Relaxed structures: In0.25Ga0.75As0.75Sb0.25/GaAs0.4375Sb0.5625 on InP(001)

Each layer is strained to the substrate's lattice, and an alloy is one quasirandom cell.

A superlattice of the two layers (As26Ga44In4Sb22), relaxed in r2SCAN:
96
Lattice="8.3226 0 0 0 8.3226 0 0 0 35.3708" pbc="T T T"
Ga 0.015 4.094 0.732
Ga 4.275 8.314 0.698
Ga 8.218 0.065 0.756
Ga 4.12 4.164 0.754
As 6.223 4.157 2.078
As 6.198 0 2.189
As 2.077 4.154 2.165
Sb 2.129 8.315 2.166
Ga 6.144 2.128 3.495
Ga 6.175 6.188 3.526
Ga 2.183 2.17 3.608
Ga 2.156 6.139 3.64
Sb 8.29 2.055 4.984
As 4.197 2.2 4.993
As 4.199 6.096 5.031
Sb 8.288 6.28 5.084
In 4.238 0.01 6.445
Ga 8.207 0.054 6.619
Ga 4.193 4.113 6.556
In 0.004 4.119 6.772
Sb 2.015 0.078 8.096
As 6.277 0.1 8.102
As 2.236 4.062 8.118
As 6.108 4.064 8.107
Ga 6.222 2.101 9.567
In 6.228 6.23 9.559
Ga 2.11 2.157 9.664
In 2.098 6.149 9.681
As 4.2 2.096 11.01
As 8.291 2.136 11.005
As 4.206 6.227 11.181
As 8.281 6.196 11.177
Ga 4.239 0.042 12.385
Ga 8.23 0.038 12.401
Ga 4.201 4.124 12.471
Ga 8.283 4.128 12.535
As 6.208 0.023 13.834
As 2.121 4.14 13.838
Sb 2.098 0.022 13.853
As 6.202 4.138 13.919
Ga 6.144 6.27 15.237
Ga 6.154 2.051 15.264
Ga 2.171 2.184 15.313
Ga 2.187 6.14 15.281
As 4.169 2.079 16.732
Sb 8.321 6.247 16.719
As 4.17 6.252 16.742
Sb 8.316 2.085 16.754
Ga 4.199 4.152 18.1
Ga 4.093 0.025 18.159
Ga 8.272 4.177 18.262
Ga 0.094 8.318 18.302
As 2.117 0.026 19.684
Sb 6.229 0.013 19.744
Sb 2.109 4.16 19.675
Sb 6.202 4.15 19.797
Ga 2.111 6.345 21.111
Ga 2.044 2.006 21.185
Ga 6.212 6.258 21.311
Ga 6.319 2.065 21.371
As 0.08 2.062 22.704
Sb 0.066 6.26 22.736
Sb 4.116 2.06 22.799
Sb 4.091 6.265 22.806
Ga 0.105 0.112 24.214
Ga 0.114 4.049 24.19
Ga 4.038 4.158 24.344
Ga 4.049 0.005 24.38
Sb 6.283 0.035 25.739
As 2.029 4.129 25.745
Sb 6.279 4.13 25.738
As 2.028 0.032 25.751
Ga 1.981 6.244 27.078
Ga 2.062 2.078 27.165
Ga 6.244 2.068 27.349
Ga 6.365 6.256 27.256
As 0.051 2.066 28.618
As 4.098 2.059 28.618
As 0.069 6.264 28.623
Sb 4.117 6.254 28.634
Ga 0.053 4.159 29.932
Ga 0.101 0.013 30.028
Ga 4.041 0.114 30.135
Ga 4.116 4.037 30.057
Sb 6.271 0.042 31.545
Sb 6.291 4.11 31.491
As 2.029 0.055 31.576
Sb 2.033 4.132 31.608
Ga 6.251 6.212 33.003
Ga 2.062 6.363 32.99
Ga 1.946 1.986 33.133
Ga 6.383 2.101 33.155
Sb 4.161 6.237 34.532
Sb 4.166 2.082 34.553
Sb 8.312 6.258 34.587
As 8.318 2.062 34.671
